Relaxed structures: Cu(001) on ZrO2(001) (baddeleyite structure)

The metal film is strained to fit the substrate, and the learned potential PET-MAD placed it. DFT then relaxed the substrate's upper half and the film's two nearest planes, with the rest of the film rigid.

The interface (36 Cu, 32 O and 16 Zr atoms), relaxed in r2SCAN+rVV10:
84
Lattice="5.1307 5.2324 0 -5.1307 5.2324 0 0 0 28.319" pbc="T T F"
O -3.629 6.755 5.5
O 1.502 6.755 5.5
O -1.3 4.196 5.853
O 3.831 4.196 5.853
Zr -4.851 5.473 6.417
Zr 0.28 5.473 6.417
Zr -2.474 2.785 6.655
Zr 2.656 2.785 6.655
O -0.965 1.551 7.164
O -0.965 6.784 7.164
O 1.073 3.913 7.59
O 1.073 9.145 7.59
O -3.7 6.456 8.071
O 1.43 6.456 8.071
O -1.718 3.55 8.598
O 3.413 3.55 8.598
Zr -0.045 2.394 9.004
Zr -0.045 7.626 9.004
Zr -2.917 4.996 9.369
Zr 2.214 4.996 9.369
O -1.259 6.177 9.763
O 3.872 6.177 9.763
O 0.623 3.881 10.402
O 0.623 9.114 10.402
O 1.079 1.335 10.715
O 1.086 6.572 10.7
O -2.145 4.303 11.262
O 2.975 4.304 11.271
Zr -0.483 5.473 11.659
Zr 4.644 5.462 11.67
Zr 1.756 2.85 12.04
Zr 1.773 8.088 12.043
O -1.654 1.706 12.409
O -1.67 6.952 12.381
O 0.241 3.996 12.983
O 0.258 9.242 12.986
O 0.686 6.565 13.4
O 0.706 1.334 13.484
O -2.504 3.622 13.905
O 2.611 3.615 13.915
Zr -0.921 2.442 14.347
Zr -0.902 7.701 14.29
Zr 1.409 5.032 14.625
Zr -3.63 5.061 14.698
O -1.861 6.115 15.043
O 3.06 6.175 15.057
O 0.173 8.912 15.547
O 0.068 3.765 15.573
Cu -1.336 6.255 17.035
Cu 2.682 6.288 17.066
Cu 0.711 7.699 17.124
Cu 4.302 4.477 17.172
Cu 0.833 1.056 17.298
Cu -0.84 2.876 17.269
Cu 2.353 2.97 17.298
Cu 0.719 4.83 17.27
Cu -2.798 4.382 17.382
Cu -0.888 1.06 19.043
Cu 2.51 4.627 19.042
Cu -1.001 8.001 19.023
Cu -2.646 2.714 19.055
Cu 0.759 2.877 19.128
Cu -0.996 4.58 19.085
Cu -2.703 6.293 19.109
Cu 0.72 6.312 19.094
Cu 0.721 9.702 19.132
Cu 0.746 1.061 20.944
Cu -0.964 2.805 20.944
Cu 2.456 2.805 20.944
Cu -2.674 4.549 20.944
Cu 0.746 4.549 20.944
Cu 4.167 4.549 20.944
Cu -0.964 6.293 20.944
Cu 2.456 6.293 20.944
Cu 0.746 8.037 20.944
Cu -0.964 1.061 22.724
Cu -2.674 2.805 22.724
Cu 0.746 2.805 22.724
Cu -4.384 4.549 22.724
Cu -0.964 4.549 22.724
Cu 2.456 4.549 22.724
Cu -2.674 6.293 22.724
Cu 0.746 6.293 22.724
Cu -0.964 8.037 22.724

The substrate's slab alone (32 O and 16 Zr atoms), relaxed in r2SCAN+rVV10:
48
Lattice="5.1307 5.2324 0 -5.1307 5.2324 0 0 0 28.319" pbc="T T F"
O -3.629 6.755 5.5
O 1.502 6.755 5.5
O -1.3 4.196 5.853
O 3.831 4.196 5.853
Zr -4.851 5.473 6.417
Zr 0.28 5.473 6.417
Zr -2.474 2.785 6.655
Zr 2.656 2.785 6.655
O -0.965 1.551 7.164
O -0.965 6.784 7.164
O 1.073 3.913 7.59
O 1.073 9.145 7.59
O -3.7 6.456 8.071
O 1.43 6.456 8.071
O -1.718 3.55 8.598
O 3.413 3.55 8.598
Zr -0.045 2.394 9.004
Zr -0.045 7.626 9.004
Zr -2.917 4.996 9.369
Zr 2.214 4.996 9.369
O -1.259 6.177 9.763
O 3.872 6.177 9.763
O 0.623 3.881 10.402
O 0.623 9.114 10.402
O 1.077 1.329 10.714
O 1.077 6.562 10.714
O -2.129 4.274 11.239
O 3.002 4.274 11.239
Zr -0.491 5.469 11.675
Zr 4.639 5.469 11.675
Zr 1.778 2.849 12.033
Zr 1.778 8.081 12.033
O -1.694 6.905 12.448
O 3.437 6.905 12.448
O 0.306 4.016 12.957
O 0.306 9.249 12.957
O 0.647 1.33 13.477
O 0.647 6.562 13.477
O -2.425 3.705 13.861
O 2.706 3.705 13.861
Zr -0.931 2.454 14.391
Zr -0.931 7.686 14.391
Zr -3.678 5.004 14.624
Zr 1.453 5.005 14.624
O -2.109 6.287 15.202
O 3.021 6.287 15.202
O 0.226 3.724 15.535
O 0.226 8.956 15.535

The strained film alone (36 Cu atoms), relaxed in r2SCAN+rVV10:
36
Lattice="5.1307 5.2324 0 -5.1307 5.2324 0 0 0 28.319" pbc="T T F"
Cu 0.12 1.661 17.668
Cu -1.591 3.405 17.668
Cu 1.83 3.405 17.668
Cu -3.301 5.149 17.668
Cu 0.12 5.149 17.668
Cu 3.54 5.149 17.668
Cu -1.59 6.893 17.668
Cu 1.83 6.893 17.668
Cu 0.12 8.637 17.668
Cu -1.59 1.662 19.478
Cu -3.3 3.406 19.478
Cu 0.12 3.406 19.478
Cu -5.011 5.15 19.478
Cu -1.59 5.15 19.478
Cu 1.83 5.15 19.478
Cu -3.3 6.894 19.478
Cu 0.12 6.894 19.478
Cu -1.59 8.639 19.478
Cu 0.12 1.663 21.347
Cu -1.59 3.407 21.347
Cu 1.831 3.407 21.347
Cu -3.3 5.151 21.347
Cu 0.12 5.151 21.347
Cu 3.541 5.151 21.347
Cu -1.59 6.895 21.347
Cu 1.83 6.895 21.347
Cu 0.12 8.639 21.347
Cu -1.59 1.663 23.127
Cu -3.3 3.407 23.127
Cu 0.12 3.407 23.127
Cu -5.01 5.151 23.127
Cu -1.59 5.151 23.127
Cu 1.83 5.151 23.127
Cu -3.3 6.895 23.127
Cu 0.12 6.895 23.127
Cu -1.59 8.639 23.127
